Relaxed surfaces of Sc4SbTe4 (C2/m)

Miller indices refer to the conventional cell with roughly a = 13.8 Å, b = 4.1 Å, c = 10.2 Å, beta = 120.1°. A slab's termination, or an adsorbate's site, needn't be the most stable one. Unless it was free, the lattice is the bulk crystal's, which may come from another functional.

A (001) slab (2 Sb, 8 Sc and 8 Te atoms), relaxed in r2SCAN+rVV10:
18
Lattice="4.1179 0 0 -2.059 6.876 0 0 0 30.7277" pbc="T T F"
Te 0 6.367 7.401
Sc 0 1.105 8.501
Te 2.059 3.149 9.091
Sc 0 5.08 10.005
Sb 2.059 6.859 11.056
Sc 2.059 1.888 11.83
Te 0 3.791 12.692
Sc 2.059 5.678 13.692
Te 2.059 0.705 14.488
Te 2.059 4.369 16.24
Sc 0 6.272 17.036
Te 0 1.282 18.036
Sc 2.059 3.186 18.898
Sb 0 5.091 19.672
Sc 2.059 6.87 20.723
Te 2.059 1.925 21.637
Sc 0 3.969 22.227
Te 2.059 5.583 23.327

A (001) slab with SbSc2Te2 beyond the crystal's formula (4 Sb, 14 Sc and 14 Te atoms), relaxed in r2SCAN+rVV10:
32
Lattice="4.1179 0 0 0 13.752 0 0 0 30.7277" pbc="T T F"
Te 0 6.422 7.404
Sc 2.059 7.976 8.538
Te 2.059 3.114 9.125
Te 0 10.066 9.165
Sc 0 4.908 9.932
Sc 2.059 11.807 10.382
Sb 0 13.721 10.841
Sb 2.059 6.808 11.063
Sc 2.059 1.839 11.676
Sc 0 8.681 11.901
Te 0 3.728 12.69
Te 2.059 10.549 12.909
Sc 0 12.609 13.614
Sc 2.059 5.587 13.692
Te 2.059 0.715 14.423
Te 0 7.472 14.51
Te 0 11.354 16.217
Te 2.059 4.359 16.304
Sc 2.059 13.239 17.035
Sc 0 6.217 17.114
Te 2.059 8.277 17.819
Te 0 1.346 18.037
Sc 0 10.145 18.826
Sc 2.059 3.235 19.051
Sb 2.059 12.017 19.664
Sb 0 5.105 19.887
Sc 2.059 7.019 20.345
Sc 0 0.165 20.795
Te 2.059 1.96 21.603
Te 0 8.76 21.563
Sc 2.059 10.85 22.19
Te 0 12.404 23.323

A (001) slab with SbSc2Te2 beyond the crystal's formula (2 Sb, 6 Sc and 6 Te atoms), relaxed in r2SCAN+rVV10:
14
Lattice="4.1179 0 0 -2.059 6.876 0 0 0 27.2402" pbc="T T F"
Te 2.059 3.16 7.475
Sc 0 4.803 8.556
Sb 2.059 6.786 9.14
Sc 2.059 1.729 9.959
Te 0 3.605 11.141
Sc 2.059 5.631 11.868
Te 2.059 0.597 12.693
Te 2.059 4.477 14.547
Sc 0 6.319 15.372
Te 0 1.469 16.099
Sc 2.059 3.345 17.282
Sb 0 5.164 18.1
Sc 0 0.27 18.685
Te 2.059 1.914 19.765

A (001) slab with Sc4Te6 beyond the crystal's formula (1 Sb, 8 Sc and 10 Te atoms), relaxed in r2SCAN+rVV10:
19
Lattice="4.1179 0 0 -2.059 6.876 0 0 0 36.0208" pbc="T T F"
Te 2.059 1.553 9.331
Te 0 4.822 10.432
Sc 0 0.132 10.862
Sc 2.059 3.283 11.571
Te 2.059 0.833 12.918
Te 2.059 4.478 14.394
Sc 0 6.272 15.392
Te 0 1.328 16.254
Sc 2.059 3.241 17.099
Sb 0 5.074 18.01
Sc 0 0.031 18.922
Te 2.059 1.944 19.767
Sc 0 3.876 20.629
Te 2.059 5.669 21.627
Te 0 2.439 23.103
Sc 2.059 6.865 24.45
Sc 2.059 3.14 25.159
Te 0 5.326 25.589
Te 0 1.718 26.69
